Relaxed surfaces of SSe5 (C2)

Miller indices refer to the conventional cell with roughly a = 7.5 Å, b = 4.3 Å, c = 59.1 Å, beta = 89.9°. A slab's termination, or an adsorbate's site, needn't be the most stable one. Unless it was free, the lattice is the bulk crystal's, which may come from another functional.

A (100) slab (18 S and 90 Se atoms), relaxed in r2SCAN+rVV10:
108
Lattice="4.3113 0 0 0 59.1078 0 0 0 23.1252" pbc="T T F"
S 3.971 0.698 6.919
Se 3.846 40.404 6.939
Se 3.869 45.432 6.913
Se 3.902 50.45 6.869
S 4.037 55.375 6.852
Se 3.808 5.233 7.022
Se 3.822 15.257 7.046
Se 3.826 20.286 7.02
Se 3.828 25.316 6.998
Se 3.829 30.345 6.979
Se 3.834 35.374 6.959
Se 3.814 10.235 7.067
S 0.893 2.19 7.648
S 0.937 56.856 7.592
Se 0.982 47.13 7.73
Se 1.02 52.148 7.687
Se 0.936 21.989 7.835
Se 0.938 27.019 7.814
Se 0.939 32.047 7.794
Se 0.944 37.076 7.775
Se 0.957 42.104 7.755
Se 0.933 6.919 7.868
Se 0.928 11.931 7.886
Se 0.933 16.959 7.86
S 4.003 58.327 8.372
S 3.966 3.6 8.525
Se 3.884 53.856 8.495
Se 3.79 38.758 8.643
Se 3.804 43.789 8.619
Se 3.831 48.82 8.585
Se 3.779 18.642 8.726
Se 3.781 23.67 8.703
Se 3.782 28.699 8.683
Se 3.784 33.728 8.663
Se 3.777 8.58 8.765
Se 3.774 13.614 8.754
Se 1.636 45.489 10.646
Se 1.662 50.53 10.622
Se 1.623 25.365 10.731
Se 1.623 30.393 10.711
Se 1.623 35.422 10.69
Se 1.626 40.453 10.669
S 1.837 55.478 10.726
S 1.84 0.746 10.836
Se 1.686 5.22 10.815
Se 1.638 10.262 10.802
Se 1.625 15.301 10.778
Se 1.623 20.335 10.753
Se 3.097 37.105 11.531
Se 3.099 42.136 11.509
Se 3.109 47.172 11.487
Se 3.136 52.205 11.477
S 3.088 56.909 11.523
S 3.088 2.211 11.602
Se 3.136 6.915 11.648
Se 3.109 11.949 11.638
Se 3.099 16.984 11.616
Se 3.097 22.016 11.594
Se 3.097 27.046 11.573
Se 3.097 32.075 11.552
Se 1.625 43.819 12.348
Se 1.638 48.859 12.323
Se 1.686 53.901 12.311
S 1.84 58.374 12.29
S 1.837 3.643 12.4
Se 1.623 23.698 12.435
Se 1.623 28.727 12.414
Se 1.623 33.756 12.394
Se 1.623 38.786 12.372
Se 1.662 8.591 12.504
Se 1.636 13.632 12.48
Se 1.626 18.668 12.457
Se 3.782 30.422 14.442
Se 3.781 35.45 14.422
Se 3.779 40.479 14.399
Se 3.774 45.507 14.372
Se 3.777 50.541 14.36
Se 3.831 10.3 14.54
Se 3.804 15.332 14.506
Se 3.79 20.363 14.483
Se 3.784 25.393 14.462
Se 3.884 5.265 14.63
S 3.966 55.521 14.6
S 4.003 0.794 14.753
Se 0.928 47.19 15.239
Se 0.939 27.074 15.331
Se 0.938 32.102 15.311
Se 0.936 37.132 15.291
Se 0.933 42.162 15.265
Se 0.933 52.201 15.257
Se 1.02 6.972 15.439
Se 0.982 11.99 15.395
Se 0.957 17.017 15.37
Se 0.944 22.045 15.35
S 0.937 2.265 15.533
S 0.893 56.931 15.477
Se 3.829 28.776 16.147
Se 3.828 33.805 16.127
Se 3.826 38.835 16.105
Se 3.822 43.864 16.08
Se 3.814 48.886 16.058
Se 3.808 53.888 16.104
Se 3.869 13.689 16.212
Se 3.846 18.717 16.187
Se 3.834 23.747 16.166
S 3.971 58.423 16.206
S 4.037 3.746 16.273
Se 3.902 8.671 16.257

A (110) slab (18 S and 90 Se atoms), relaxed in r2SCAN+rVV10 with the first 36 atoms held:
108
Lattice="4.3175 0 0 -0.0889 59.1078 0 0 0 23.094" pbc="T T F"
Se 3.811 8.605 10.686
Se 3.807 13.631 10.688
Se 3.804 18.657 10.691
Se 3.801 23.684 10.693
Se 3.798 28.71 10.696
Se 3.795 33.737 10.698
Se 3.791 38.763 10.701
Se 3.788 43.79 10.703
Se 3.785 48.816 10.706
Se 3.777 53.846 10.72
S 3.853 3.662 10.847
S 3.802 58.364 10.853
Se 0.961 5.25 11.544
Se 0.966 10.279 11.536
Se 0.963 15.306 11.538
Se 0.96 20.332 11.541
Se 0.956 25.359 11.544
Se 0.953 30.385 11.546
Se 0.95 35.412 11.549
S 0.837 0.731 11.582
Se 0.947 40.438 11.551
Se 0.944 45.465 11.554
Se 0.941 50.49 11.556
S 0.776 55.433 11.606
S 3.891 2.208 12.313
S 3.805 56.885 12.311
Se 3.816 6.932 12.39
Se 3.81 11.954 12.388
Se 3.807 16.98 12.39
Se 3.804 22.007 12.393
Se 3.801 27.033 12.395
Se 3.798 32.06 12.398
Se 3.795 37.086 12.4
Se 3.791 42.113 12.403
Se 3.788 47.139 12.405
Se 3.779 52.162 12.409
Se 1.669 53.775 6.933
S 1.699 3.652 7.019
Se 1.685 8.576 6.951
Se 1.696 13.599 6.96
Se 1.696 18.626 6.963
Se 1.692 23.652 6.966
Se 1.689 28.679 6.968
Se 1.685 33.705 6.97
Se 1.681 38.729 6.972
Se 1.676 43.753 6.974
Se 1.672 48.772 6.971
S 1.665 58.32 6.98
S 2.983 0.71 7.7
Se 3.091 5.244 7.741
Se 3.111 10.268 7.777
Se 3.118 15.297 7.783
Se 3.116 20.325 7.786
Se 3.113 25.351 7.788
Se 3.109 30.378 7.791
Se 3.106 35.403 7.793
Se 3.102 40.428 7.795
Se 3.097 45.451 7.797
Se 3.094 50.47 7.791
S 2.932 55.4 7.773
S 1.728 2.181 8.465
S 1.653 56.869 8.466
Se 1.646 6.914 8.643
Se 1.647 11.946 8.657
Se 1.65 16.972 8.66
Se 1.647 21.999 8.663
Se 1.644 27.026 8.665
Se 1.64 32.052 8.668
Se 1.637 37.077 8.67
Se 1.633 42.102 8.673
Se 1.628 47.125 8.674
Se 1.622 52.146 8.655
Se 1.657 8.619 14.435
Se 1.653 13.646 14.418
Se 1.652 18.669 14.42
Se 1.65 23.693 14.423
Se 1.647 28.719 14.425
Se 1.644 33.745 14.428
Se 1.641 38.771 14.43
Se 1.635 43.797 14.432
Se 1.622 48.822 14.432
Se 1.629 53.872 14.484
S 1.716 3.663 14.699
S 1.694 58.397 14.691
Se 3.122 10.3 15.301
Se 3.12 15.32 15.297
Se 3.119 20.343 15.299
Se 3.117 25.368 15.3
Se 3.115 30.394 15.303
Se 3.112 35.42 15.305
Se 3.108 40.447 15.308
Se 3.101 45.474 15.31
Se 3.084 50.499 15.313
Se 3.128 5.282 15.354
S 2.935 55.437 15.441
S 3.043 0.751 15.456
Se 1.699 11.998 16.12
Se 1.698 17.018 16.119
Se 1.697 22.041 16.121
Se 1.695 27.066 16.123
Se 1.693 32.092 16.125
Se 1.69 37.118 16.128
Se 1.686 42.144 16.13
Se 1.676 47.17 16.131
Se 1.641 52.183 16.136
S 1.681 56.908 16.139
S 1.824 2.246 16.2
Se 1.717 6.996 16.162

A (310) slab (30 S and 150 Se atoms), relaxed in r2SCAN+rVV10 with the first 72 atoms held:
180
Lattice="7.471 0 0 -0.0514 59.1078 0 0 0 24.0444" pbc="T T F"
S 0.707 0.731 10.552
S 6.719 2.208 10.553
Se 0.836 5.249 10.584
Se 6.617 6.932 10.586
Se 0.846 10.279 10.583
Se 6.616 11.954 10.585
Se 0.844 15.305 10.587
Se 6.614 16.98 10.589
Se 0.842 20.332 10.592
Se 6.612 22.007 10.594
Se 0.84 25.358 10.596
Se 6.61 27.033 10.598
Se 0.839 30.385 10.601
Se 6.609 32.06 10.603
Se 0.837 35.411 10.605
Se 6.607 37.086 10.607
Se 0.835 40.438 10.609
Se 6.605 42.113 10.612
Se 0.833 45.464 10.614
Se 6.603 47.139 10.616
Se 0.831 50.49 10.618
Se 6.596 52.162 10.618
S 0.666 55.433 10.583
S 6.669 56.885 10.55
Se 3.734 8.603 11.268
Se 3.732 13.628 11.272
Se 3.73 18.655 11.276
Se 3.728 23.681 11.281
Se 3.726 28.708 11.285
Se 3.725 33.734 11.289
Se 3.723 38.761 11.294
Se 3.721 43.787 11.298
Se 3.719 48.814 11.302
Se 3.707 53.843 11.315
S 3.688 3.66 11.425
S 3.665 58.361 11.446
S 4.446 0.727 12.71
S 2.987 2.205 12.712
Se 4.575 5.246 12.742
Se 2.885 6.929 12.745
Se 4.585 10.275 12.742
Se 2.884 11.951 12.744
Se 4.583 15.302 12.746
Se 2.882 16.977 12.748
S 4.405 55.429 12.742
S 2.937 56.882 12.709
Se 4.581 20.328 12.75
Se 2.88 22.004 12.753
Se 4.579 25.355 12.755
Se 2.879 27.03 12.757
Se 4.578 30.381 12.759
Se 2.877 32.057 12.762
Se 4.576 35.408 12.764
Se 2.875 37.083 12.766
Se 4.574 40.434 12.768
Se 2.873 42.11 12.77
Se 4.572 45.461 12.773
Se 2.871 47.136 12.775
Se 4.57 50.486 12.777
Se 2.864 52.158 12.777
Se 0.002 8.599 13.426
Se 0 13.625 13.43
Se -0.002 18.651 13.435
Se -0.004 23.678 13.439
Se -0.006 28.704 13.444
Se -0.007 33.731 13.448
Se -0.009 38.758 13.453
Se -0.011 43.784 13.457
Se -0.013 48.81 13.461
Se -0.025 53.84 13.474
S 7.427 3.656 13.584
S 7.404 58.358 13.605
Se 3.705 8.618 7.014
Se 3.727 13.636 7.025
Se 3.727 18.66 7.027
Se 3.727 23.686 7.031
Se 3.725 28.712 7.035
Se 3.724 33.738 7.039
Se 3.723 38.764 7.043
Se 3.723 43.787 7.047
Se 3.729 48.807 7.047
Se 3.79 53.81 7.017
S 3.669 58.364 7.017
S 3.601 3.703 7.053
S 4.436 0.743 8.264
S 2.952 2.202 8.296
S 2.92 56.888 8.261
Se 4.545 5.248 8.365
Se 2.87 6.929 8.442
Se 4.579 10.286 8.431
Se 2.871 11.956 8.444
Se 4.585 15.314 8.444
Se 2.871 16.979 8.445
Se 4.583 20.339 8.446
Se 2.87 22.004 8.447
Se 2.872 52.155 8.44
S 4.41 55.451 8.375
Se 4.582 25.365 8.45
Se 2.869 27.03 8.451
Se 4.58 30.391 8.455
Se 2.867 32.057 8.455
Se 4.579 35.417 8.459
Se 2.866 37.082 8.46
Se 4.577 40.443 8.464
Se 2.864 42.107 8.464
Se 4.576 45.466 8.468
Se 2.863 47.131 8.463
Se 4.578 50.488 8.469
Se -0.003 8.604 9.132
Se -0.008 13.631 9.136
Se -0.008 18.657 9.14
Se -0.01 23.684 9.144
Se -0.011 28.71 9.149
Se -0.013 33.737 9.153
Se -0.014 38.763 9.158
Se -0.016 43.79 9.162
Se -0.02 48.816 9.166
Se -0.031 53.848 9.174
S 7.423 3.663 9.272
S 7.394 58.366 9.291
S 0.707 0.712 14.893
S 6.755 2.211 14.91
Se 0.837 5.232 14.908
Se 6.658 6.941 14.927
Se 0.832 10.26 14.921
Se 6.645 11.962 14.924
Se 0.829 15.285 14.925
Se 6.643 16.988 14.927
Se 0.827 20.311 14.93
Se 6.641 22.015 14.932
Se 0.825 25.338 14.934
Se 6.638 27.041 14.936
Se 0.823 30.364 14.939
Se 6.636 32.068 14.94
Se 0.821 35.391 14.943
Se 6.634 37.095 14.945
Se 0.819 40.417 14.948
Se 6.633 42.121 14.949
Se 6.615 52.169 14.943
S 0.638 55.411 14.943
S 6.68 56.887 14.887
Se 0.819 45.444 14.952
Se 6.632 47.147 14.954
Se 0.81 50.472 14.954
Se 3.74 8.594 15.518
Se 3.739 13.624 15.508
Se 3.736 18.648 15.517
Se 3.733 23.675 15.524
Se 3.731 28.702 15.529
Se 3.729 33.729 15.533
Se 3.728 38.756 15.538
Se 3.727 43.781 15.541
Se 3.729 48.808 15.553
Se 3.718 53.851 15.635
S 3.688 3.622 15.811
S 3.689 58.356 15.866
Se 2.938 6.952 17.045
Se 4.546 10.265 17.011
Se 2.931 11.96 17.009
Se 4.544 15.285 17.014
Se 2.931 16.982 17.016
Se 4.542 20.311 17.02
Se 2.929 22.008 17.023
Se 4.539 25.338 17.026
Se 2.926 27.036 17.028
Se 4.537 30.365 17.03
Se 2.924 32.063 17.032
Se 4.536 35.392 17.035
Se 2.923 37.09 17.037
Se 4.534 40.419 17.04
Se 2.921 42.116 17.04
Se 4.536 45.442 17.044
Se 2.922 47.139 17.047
S 4.469 0.708 17.144
Se 4.561 5.252 17.057
Se 4.535 50.463 17.06
Se 2.904 52.15 17.064
S 4.4 55.386 17.13
S 2.977 56.861 17.117
S 3.042 2.2 17.165

A (201) slab (18 S and 90 Se atoms), relaxed in r2SCAN+rVV10 with the first 44 atoms held:
108
Lattice="4.3113 0 0 2.1557 59.2196 0 0 0 26.3831" pbc="T T F"
Se 3.813 23.59 11.028
Se 5.285 37.02 11.012
Se 3.813 50.45 10.996
Se 3.813 28.606 11.341
Se 5.285 42.037 11.325
S 3.935 55.376 11.42
Se 5.285 47.054 11.637
S 1.769 0.551 11.728
Se 3.813 33.623 11.653
Se 1.67 5.067 11.92
Se 3.813 38.64 11.966
Se 5.288 52.066 11.954
Se 1.657 10.087 12.23
Se 3.813 43.657 12.278
S 5.187 56.779 12.272
S 3.032 1.981 12.549
Se 1.657 15.103 12.543
Se 3.813 48.673 12.591
Se 3.133 6.694 12.867
Se 1.657 20.12 12.856
Se 3.826 53.693 12.901
S 3.925 58.209 13.093
Se 3.129 11.706 13.184
Se 1.657 25.137 13.168
S 1.779 3.384 13.401
Se 3.129 16.723 13.496
Se 1.657 30.154 13.48
Se 1.657 8.31 13.825
Se 3.129 21.74 13.809
Se 1.657 35.17 13.793
Se 1.657 13.326 14.137
Se 3.129 26.757 14.121
Se 1.657 40.187 14.105
Se 1.657 18.343 14.45
Se 3.129 31.773 14.434
Se 1.657 45.204 14.418
Se 3.129 36.79 14.746
Se 5.968 50.22 14.73
Se 1.657 23.36 14.762
Se 1.657 28.377 15.074
Se 3.129 41.807 15.058
S 6.091 55.146 15.153
Se 1.657 33.393 15.387
Se 3.129 46.824 15.371
Se 1.795 45.642 7.287
Se 6.073 50.667 7.35
S 6.174 55.575 7.582
S 3.963 0.774 7.854
Se 3.262 47.342 8.065
Se 3.824 5.295 8.168
Se 3.188 52.332 8.235
S 3.067 57.016 8.411
Se 3.843 10.296 8.502
S 0.883 2.22 8.672
Se 3.856 15.307 8.816
Se 1.724 44.034 8.915
Se 6.046 48.961 8.982
Se 0.949 6.934 9.1
Se 3.859 20.322 9.129
Se 6.022 53.966 9.134
S 6.116 58.446 9.233
Se 0.958 11.934 9.43
Se 3.86 25.343 9.436
S 3.948 3.593 9.596
Se 0.967 16.949 9.743
Se 3.86 30.36 9.748
Se 3.793 8.54 10.094
Se 0.969 21.968 10.054
Se 3.867 35.38 10.068
Se 3.805 13.553 10.41
Se 5.281 26.987 10.364
Se 3.86 40.401 10.372
Se 3.812 18.568 10.722
Se 5.282 32.003 10.676
Se 3.72 45.414 10.654
S 3.949 0.339 15.55
Se 3.842 4.826 15.715
Se 1.666 38.42 15.71
Se 3.129 51.828 15.709
Se 3.819 9.864 15.966
Se 1.702 43.443 16.027
S 3.023 56.54 16.061
Se 3.819 14.882 16.27
Se 6.025 48.463 16.318
S 0.892 1.762 16.409
Se 0.986 6.472 16.632
Se 3.818 19.896 16.58
Se 5.994 53.471 16.615
Se 0.977 11.485 16.938
Se 3.817 24.908 16.89
S 6.104 57.979 16.894
S 3.997 3.195 17.248
Se 0.976 16.5 17.248
Se 3.81 29.913 17.199
Se 3.793 34.908 17.499
Se 3.872 8.117 17.562
Se 0.976 21.513 17.559
Se 3.867 13.13 17.864
Se 0.975 26.523 17.868
Se 4.1 39.983 17.866
Se 3.865 18.144 18.174
Se 5.28 31.529 18.177
Se 3.864 23.156 18.485
Se 5.266 36.515 18.481
Se 5.786 41.211 18.697
Se 3.862 28.164 18.796
Se 3.85 33.164 19.101
Se 3.874 38.152 19.429

A (201) slab (18 S and 90 Se atoms), relaxed in r2SCAN+rVV10 with the first 44 atoms held:
108
Lattice="4.3113 0 0 2.1557 59.2196 0 0 0 26.3831" pbc="T T F"
Se 3.813 23.59 11.028
Se 5.285 37.02 11.012
Se 3.813 50.45 10.996
Se 3.813 28.606 11.341
Se 5.285 42.037 11.325
S 3.935 55.376 11.42
Se 5.285 47.054 11.637
S 1.769 0.551 11.728
Se 3.813 33.623 11.653
Se 1.67 5.067 11.92
Se 3.813 38.64 11.966
Se 5.288 52.066 11.954
Se 1.657 10.087 12.23
Se 3.813 43.657 12.278
S 5.187 56.779 12.272
S 3.032 1.981 12.549
Se 1.657 15.103 12.543
Se 3.813 48.673 12.591
Se 3.133 6.694 12.867
Se 1.657 20.12 12.856
Se 3.826 53.693 12.901
S 3.925 58.209 13.093
Se 3.129 11.706 13.184
Se 1.657 25.137 13.168
S 1.779 3.384 13.401
Se 3.129 16.723 13.496
Se 1.657 30.154 13.48
Se 1.657 8.31 13.825
Se 3.129 21.74 13.809
Se 1.657 35.17 13.793
Se 1.657 13.326 14.137
Se 3.129 26.757 14.121
Se 1.657 40.187 14.105
Se 1.657 18.343 14.45
Se 3.129 31.773 14.434
Se 1.657 45.204 14.418
Se 3.129 36.79 14.746
Se 5.968 50.22 14.73
Se 1.657 23.36 14.762
Se 1.657 28.377 15.074
Se 3.129 41.807 15.058
S 6.091 55.146 15.153
Se 1.657 33.393 15.387
Se 3.129 46.824 15.371
Se 1.782 45.594 7.203
Se 6.078 50.659 7.301
S 6.169 55.562 7.574
S 3.955 0.76 7.849
Se 3.24 47.318 8.01
Se 3.817 5.288 8.163
Se 3.189 52.317 8.211
S 3.062 57.003 8.405
Se 3.843 10.294 8.496
S 0.878 2.209 8.656
Se 3.853 15.305 8.811
Se 1.724 43.948 8.76
Se 6.041 48.939 8.919
Se 0.944 6.927 9.094
Se 3.856 20.322 9.127
Se 6.024 53.946 9.119
S 6.114 58.434 9.231
Se 0.957 11.932 9.426
Se 3.86 25.344 9.436
S 3.949 3.583 9.588
Se 0.966 16.947 9.738
Se 3.859 30.361 9.748
Se 3.792 8.536 10.087
Se 0.967 21.967 10.052
Se 3.867 35.38 10.067
Se 3.804 13.551 10.405
Se 5.281 26.987 10.364
Se 3.862 40.4 10.37
Se 3.811 18.565 10.719
Se 5.281 32.004 10.676
Se 3.764 45.425 10.672
S 3.948 0.342 15.552
Se 3.842 4.83 15.723
Se 1.677 38.418 15.708
Se 3.127 51.828 15.711
Se 3.821 9.869 15.973
Se 1.709 43.444 16.029
S 3.019 56.541 16.064
Se 3.819 14.889 16.279
Se 6.023 48.463 16.318
S 0.89 1.764 16.413
Se 0.987 6.476 16.639
Se 3.818 19.904 16.588
Se 5.991 53.471 16.616
Se 0.976 11.492 16.945
Se 3.815 24.915 16.897
S 6.099 57.981 16.895
Se 3.804 29.922 17.206
S 3.995 3.197 17.253
Se 0.974 16.507 17.257
Se 3.776 34.923 17.507
Se 3.873 8.121 17.57
Se 0.974 21.521 17.566
Se 3.866 13.135 17.872
Se 0.971 26.533 17.876
Se 4.11 40.01 17.914
Se 3.863 18.151 18.183
Se 5.269 31.542 18.183
Se 3.862 23.163 18.493
Se 5.237 36.535 18.507
Se 1.606 41.108 18.698
Se 3.858 28.172 18.803
Se 3.835 33.175 19.106
Se 3.842 38.163 19.457

A (20-1) slab (18 S and 90 Se atoms), relaxed in r2SCAN+rVV10 with the first 45 atoms held:
108
Lattice="4.3113 0 0 -2.1557 59.2326 0 0 0 26.5819" pbc="T T F"
Se 3.813 10.697 11.005
Se 0.974 22.456 11.102
Se -0.498 34.216 11.198
Se 3.826 5.678 11.33
Se 0.974 17.44 11.424
Se -0.498 29.199 11.521
S 3.925 1.174 11.709
Se 0.974 12.424 11.747
Se -0.498 24.183 11.843
S 1.779 56.008 11.957
Se 0.977 7.412 12.065
Se -0.498 19.167 12.166
Se 1.657 51.068 12.158
S 0.876 2.696 12.343
Se -0.498 14.151 12.488
Se 1.657 46.053 12.481
S -1.28 57.507 12.626
Se 3.813 9.136 12.811
Se 1.657 41.036 12.803
Se -1.179 52.792 12.904
S 3.935 4.196 13.012
Se 1.657 36.02 13.126
Se -1.182 47.78 13.222
S 1.769 59.029 13.26
Se 1.657 31.004 13.448
Se -1.182 42.764 13.545
Se 1.67 54.526 13.639
Se 1.657 25.988 13.771
Se -1.182 37.747 13.867
Se 1.657 49.507 13.964
Se 1.657 20.972 14.093
Se -1.182 32.731 14.19
Se 1.657 44.491 14.286
Se 1.657 15.956 14.416
Se 3.129 27.715 14.512
Se 1.657 39.475 14.609
Se 1.657 10.94 14.738
Se 3.129 22.699 14.835
Se 1.657 34.458 14.931
Se 1.67 5.921 15.063
Se 3.129 17.683 15.157
Se 1.657 29.442 15.254
S 1.769 1.417 15.442
Se 3.129 12.667 15.48
Se 1.657 24.426 15.576
Se 1.686 15.456 7.078
Se 1.651 10.304 7.217
Se 1.66 5.36 7.572
S 1.8 0.844 7.827
Se 3.089 12.049 7.82
S -0.316 55.659 8.093
Se 3.097 7.102 8.288
Se -0.442 50.761 8.417
S 3.036 2.377 8.452
Se 1.699 13.883 8.649
S 0.895 57.185 8.737
Se -0.445 45.765 8.754
Se 1.633 8.82 9.063
Se -0.446 40.758 9.079
Se 0.984 52.507 9.135
S 1.798 3.857 9.206
Se -0.445 35.75 9.396
S -0.355 58.713 9.389
Se 0.976 47.511 9.469
Se -0.448 30.738 9.722
Se 0.975 42.504 9.794
Se -0.472 54.255 9.833
Se -0.448 25.721 10.041
Se 0.977 37.495 10.115
Se -0.494 49.239 10.228
Se -0.437 20.707 10.367
Se 0.972 32.485 10.439
Se -0.494 44.232 10.559
Se -0.474 15.708 10.692
Se 0.971 27.468 10.76
Se -0.493 39.221 10.881
S -0.396 56.262 15.732
Se 3.13 7.654 15.803
Se 1.673 19.412 15.906
Se -0.521 51.309 15.887
S 3.018 2.945 16.106
Se 1.718 14.419 16.217
Se -0.506 46.299 16.205
Se 1.713 9.4 16.538
Se -0.499 41.287 16.528
S 0.838 57.764 16.454
Se 0.943 53.03 16.67
S 1.811 4.468 16.768
Se -0.501 36.275 16.851
S 1.746 0.076 17.026
Se 0.958 48.028 16.976
Se -0.514 31.264 17.171
Se 0.966 43.016 17.299
Se -0.498 54.771 17.382
Se -0.547 26.26 17.48
Se 0.966 38.002 17.622
Se -0.549 21.265 17.695
Se -0.47 49.769 17.689
Se 0.954 32.988 17.947
Se -0.458 44.761 18.009
Se 0.918 27.976 18.276
Se -0.457 39.75 18.331
Se 0.852 22.97 18.617
Se -0.467 34.738 18.654
Se 1.282 18.225 18.961
Se -0.5 29.73 18.978
Se -0.567 24.726 19.292
Se -0.356 19.655 19.501

A (20-1) slab (18 S and 90 Se atoms), relaxed in r2SCAN+rVV10 with the first 45 atoms held:
108
Lattice="4.3113 0 0 -2.1557 59.2326 0 0 0 26.5819" pbc="T T F"
Se 3.813 10.697 11.005
Se 0.974 22.456 11.102
Se -0.498 34.216 11.198
Se 3.826 5.678 11.33
Se 0.974 17.44 11.424
Se -0.498 29.199 11.521
S 3.925 1.174 11.709
Se 0.974 12.424 11.747
Se -0.498 24.183 11.843
S 1.779 56.008 11.957
Se 0.977 7.412 12.065
Se -0.498 19.167 12.166
Se 1.657 51.068 12.158
S 0.876 2.696 12.343
Se -0.498 14.151 12.488
Se 1.657 46.053 12.481
S -1.28 57.507 12.626
Se 3.813 9.136 12.811
Se 1.657 41.036 12.803
Se -1.179 52.792 12.904
S 3.935 4.196 13.012
Se 1.657 36.02 13.126
Se -1.182 47.78 13.222
S 1.769 59.029 13.26
Se 1.657 31.004 13.448
Se -1.182 42.764 13.545
Se 1.67 54.526 13.639
Se 1.657 25.988 13.771
Se -1.182 37.747 13.867
Se 1.657 49.507 13.964
Se 1.657 20.972 14.093
Se -1.182 32.731 14.19
Se 1.657 44.491 14.286
Se 1.657 15.956 14.416
Se 3.129 27.715 14.512
Se 1.657 39.475 14.609
Se 1.657 10.94 14.738
Se 3.129 22.699 14.835
Se 1.657 34.458 14.931
Se 1.67 5.921 15.063
Se 3.129 17.683 15.157
Se 1.657 29.442 15.254
S 1.769 1.417 15.442
Se 3.129 12.667 15.48
Se 1.657 24.426 15.576
Se 1.682 15.451 7.07
Se 1.627 10.291 7.211
Se 1.648 5.351 7.571
S 1.795 0.836 7.826
Se 3.068 12.032 7.809
S -0.314 55.654 8.089
Se 3.085 7.095 8.284
S 3.031 2.372 8.447
Se -0.443 50.756 8.411
Se 1.69 13.876 8.638
Se -0.447 45.76 8.748
S 0.896 57.18 8.737
Se 1.621 8.811 9.061
Se -0.448 40.754 9.074
Se 0.984 52.501 9.129
S 1.796 3.849 9.206
Se -0.447 35.748 9.393
S -0.355 58.707 9.389
Se 0.975 47.505 9.463
Se -0.45 30.739 9.721
Se 0.974 42.5 9.788
Se -0.472 54.249 9.827
Se -0.449 25.721 10.04
Se 0.976 37.493 10.11
Se -0.493 49.234 10.223
Se -0.437 20.707 10.366
Se 0.971 32.485 10.438
Se -0.494 44.227 10.554
Se -0.471 15.707 10.692
Se 0.97 27.469 10.758
Se -0.494 39.218 10.877
S -0.396 56.263 15.736
Se 3.131 7.654 15.802
Se 1.687 19.419 15.909
Se -0.521 51.313 15.893
S 3.018 2.945 16.105
Se 1.718 14.418 16.216
Se -0.507 46.304 16.211
Se 1.713 9.399 16.537
Se -0.501 41.294 16.534
S 0.837 57.765 16.458
Se 0.942 53.033 16.676
S 1.812 4.468 16.768
Se -0.502 36.283 16.858
S 1.744 0.078 17.028
Se 0.956 48.033 16.981
Se -0.513 31.276 17.181
Se 0.964 43.022 17.303
Se -0.499 54.774 17.388
Se -0.543 26.277 17.501
Se 0.964 38.01 17.628
Se -0.472 49.773 17.696
Se -0.532 21.285 17.752
Se 0.954 33 17.954
Se -0.46 44.767 18.015
Se 0.923 27.994 18.286
Se -0.458 39.757 18.338
Se 0.866 23.001 18.628
Se -0.467 34.749 18.663
Se -0.496 29.746 18.991
Se 1.454 18.405 19.095
Se -0.559 24.752 19.317
Se -0.307 19.709 19.592

A (111) slab (18 S and 90 Se atoms), relaxed in r2SCAN+rVV10 with the first 45 atoms held:
108
Lattice="4.3175 0 0 2.076 59.2225 0 0 0 26.5722" pbc="T T F"
Se 3.811 9.005 10.993
Se 0.96 20.762 11.107
Se 3.798 32.521 11.222
Se 0.963 15.746 11.421
S 3.853 4.082 11.466
Se 3.801 27.504 11.537
Se 0.966 10.729 11.736
S 5.967 58.907 11.75
Se 3.804 22.487 11.851
Se 5.942 54.389 11.902
Se 0.961 5.71 12.061
Se 3.807 17.471 12.166
Se 5.95 49.369 12.205
S 0.837 1.203 12.384
Se 3.81 12.454 12.48
Se 1.636 44.353 12.52
S 2.941 56.03 12.686
Se 3.816 7.442 12.8
Se 1.639 39.336 12.834
Se 3.106 51.094 12.948
S 3.891 2.723 13.02
Se 1.642 34.319 13.149
Se 3.109 46.078 13.263
S 5.97 57.523 13.298
Se 1.645 29.303 13.463
Se 3.112 41.061 13.577
Se 5.944 52.815 13.693
Se 1.648 24.286 13.778
Se 3.115 36.045 13.892
Se 5.953 47.803 14.007
Se 1.651 19.269 14.092
Se 3.118 31.028 14.206
Se 1.639 42.786 14.321
Se 1.654 14.253 14.407
Se 3.121 26.011 14.521
Se 1.642 37.77 14.636
Se 1.658 9.237 14.721
Se 3.125 20.995 14.835
Se 1.645 32.753 14.95
Se 3.128 15.978 15.15
S 1.701 4.314 15.194
Se 1.648 27.736 15.265
Se 3.131 10.962 15.464
S 3.815 59.14 15.478
Se 1.651 22.72 15.579
Se 1.782 13.784 7.077
Se 1.56 8.716 7.272
S 1.639 3.817 7.644
Se 3.418 15.213 7.625
S 3.797 58.609 7.887
Se 2.984 10.464 7.952
Se 3.819 54.075 8.128
Se 3.027 5.457 8.252
S 2.95 0.932 8.498
Se 3.832 49.089 8.481
Se 3.837 44.082 8.8
Se 1.589 12.172 8.88
S 5.084 55.752 8.857
Se 1.587 7.168 9.077
Se 3.841 39.071 9.114
S 1.699 2.443 9.183
Se 5.255 50.834 9.191
Se 3.845 34.061 9.423
Se 5.259 45.828 9.513
S 3.806 57.259 9.464
Se 3.845 29.047 9.739
Se 5.264 40.817 9.828
Se 3.856 24.028 10.05
Se 3.784 52.56 9.952
Se 5.268 35.805 10.139
Se 3.792 47.552 10.285
Se 3.866 19.011 10.368
Se 5.266 30.793 10.454
Se 3.796 42.541 10.6
Se 3.822 14.018 10.671
Se 0.954 25.777 10.769
Se 3.8 37.529 10.913
Se 3.772 54.627 15.644
Se 3.119 5.95 15.796
Se 1.682 17.71 15.886
Se 3.787 49.603 15.923
S 2.995 1.435 16.139
Se 1.72 12.708 16.202
Se 3.799 44.594 16.241
Se 1.716 7.704 16.528
S 5.073 56.264 16.483
Se 3.803 39.584 16.557
Se 5.252 51.331 16.693
S 1.77 2.976 16.77
Se 3.807 34.577 16.873
Se 5.267 46.321 17.008
S 3.806 57.778 17.047
Se 3.812 29.576 17.19
Se 5.272 41.311 17.325
Se 3.806 53.06 17.41
Se 3.821 24.59 17.516
Se 5.275 36.302 17.641
Se 3.843 48.064 17.724
Se 3.883 19.531 17.922
Se 5.281 31.301 17.958
Se 3.85 43.055 18.041
Se 0.973 26.311 18.279
Se 3.853 38.047 18.358
Se 3.858 33.043 18.677
Se 0.962 21.358 18.755
Se 3.866 28.05 18.999
Se 3.842 23.105 19.358
Se 3.876 17.946 19.481
